Relaxed point defects in TeMg4Se3 (R-3m)

Each is one defect in a periodic cell, named by the atoms that it adds and removes. Nearby atoms may have rearranged, and its site needn't be the most stable one. Unless it was free, the lattice is the bulk crystal's, which may come from another functional.

One Mg vacancy (Mg63Se48Te16, charge -2), relaxed in r2SCAN+rVV10:
127
Lattice="-15.7708 0 0 -7.8854 -13.6579 0 -7.8854 4.5526 12.8828" pbc="T T T"
Te -17.747 -10.247 0.006
Te -13.797 -10.247 0.006
Te -15.772 -6.821 0.006
Te -7.886 -6.823 0
Te -3.948 -6.826 -0.001
Te -9.853 -3.418 -0.001
Te -5.921 -3.418 -0.001
Te -7.887 -0.004 0
Te -0.003 0.002 0.002
Mg -19.737 -11.395 1.797
Mg -15.772 -11.392 1.791
Mg -11.807 -11.395 1.797
Mg -21.686 -7.977 1.782
Mg -17.752 -7.961 1.791
Mg -13.791 -7.961 1.791
Mg -9.858 -7.977 1.782
Mg -7.887 -4.553 1.781
Mg -19.706 -4.547 1.782
Mg -15.772 -4.525 1.797
Mg -11.838 -4.548 1.782
Mg -9.867 -1.133 1.782
Mg -5.907 -1.133 1.782
Mg -23.657 -11.442 1.87
Mg -17.691 -1.107 1.87
Mg -13.854 -1.107 1.869
Se -21.603 -12.473 3.288
Se -9.94 -12.473 3.288
Se -23.658 -9.091 3.325
Se -19.711 -9.087 3.338
Se -15.772 -9.105 3.331
Se -11.833 -9.087 3.338
Se -21.692 -5.687 3.325
Se -17.757 -5.702 3.337
Se -13.787 -5.702 3.338
Se -9.852 -5.688 3.325
Se -15.772 -2.37 3.288
Se -19.728 -2.284 3.324
Se -11.816 -2.284 3.324
Se -7.887 -2.283 3.325
Se -9.841 1.132 3.338
Se -5.933 1.132 3.338
Mg -25.588 -10.312 4.886
Mg -21.726 -10.312 4.887
Mg -17.75 -10.247 4.881
Mg -13.793 -10.247 4.881
Mg -23.657 -6.838 4.891
Mg -19.715 -6.828 4.887
Mg -15.772 -6.82 4.88
Mg -11.828 -6.828 4.886
Mg -21.678 -3.41 4.891
Mg -9.866 -3.41 4.891
Mg -17.705 -3.344 4.886
Mg -13.84 -3.344 4.886
Mg -19.635 0 4.887
Mg -11.908 0 4.886
Mg -7.886 0 4.887
Se -19.702 -11.373 6.449
Se -15.772 -11.374 6.446
Se -11.842 -11.373 6.448
Se -21.672 -7.955 6.435
Se -17.737 -7.969 6.446
Se -13.807 -7.969 6.446
Se -9.871 -7.955 6.435
Se -19.718 -4.569 6.434
Se -15.771 -4.566 6.447
Se -11.826 -4.569 6.435
Se -7.887 -4.552 6.439
Se -9.841 -1.132 6.434
Se -5.931 -1.131 6.434
Se -23.657 -11.284 6.488
Se -17.828 -1.186 6.489
Se -13.716 -1.186 6.488
Mg -15.772 -2.214 7.903
Mg -17.69 1.109 7.904
Mg -13.852 1.108 7.904
Mg -23.657 -9.127 7.979
Mg -19.722 -9.109 7.995
Mg -15.772 -9.104 7.998
Mg -11.822 -9.109 7.995
Mg -21.678 -5.695 7.987
Mg -17.743 -5.681 7.995
Mg -13.801 -5.681 7.995
Mg -9.866 -5.695 7.987
Mg -19.695 -2.264 7.98
Mg -11.848 -2.264 7.979
Mg -7.886 -2.266 7.987
Mg -9.865 1.135 7.995
Mg -5.907 1.135 7.995
Se -25.643 -10.248 9.562
Se -21.671 -10.248 9.562
Se -17.736 -10.238 9.553
Se -13.808 -10.238 9.553
Se -23.657 -6.835 9.552
Se -19.711 -6.83 9.554
Se -15.772 -6.836 9.553
Se -11.834 -6.831 9.554
Se -21.681 -3.41 9.552
Se -17.732 -3.423 9.561
Se -13.811 -3.424 9.562
Se -9.863 -3.41 9.551
Se -19.717 0.016 9.561
Se -15.772 0.001 9.553
Se -11.826 0.016 9.562
Se -7.886 0.006 9.554
Mg -25.641 -7.983 11.106
Mg -21.675 -7.983 11.106
Mg -17.744 -7.966 11.117
Mg -13.801 -7.966 11.117
Mg -23.658 -4.552 11.102
Mg -19.694 -4.554 11.106
Mg -11.85 -4.554 11.106
Mg -15.772 -4.548 11.098
Mg -21.677 -1.119 11.106
Mg -17.744 -1.139 11.085
Mg -13.799 -1.139 11.085
Mg -9.866 -1.119 11.106
Mg -19.711 2.275 11.098
Mg -15.772 2.278 11.086
Mg -11.833 2.275 11.098
Mg -7.887 2.278 11.117
Te -17.725 -5.688 12.878
Te -13.819 -5.688 12.879
Te -19.711 -2.273 12.881
Te -21.674 1.154 12.877
Te -9.869 1.153 12.878
Te -19.722 4.535 12.877
Te -11.823 4.536 12.877
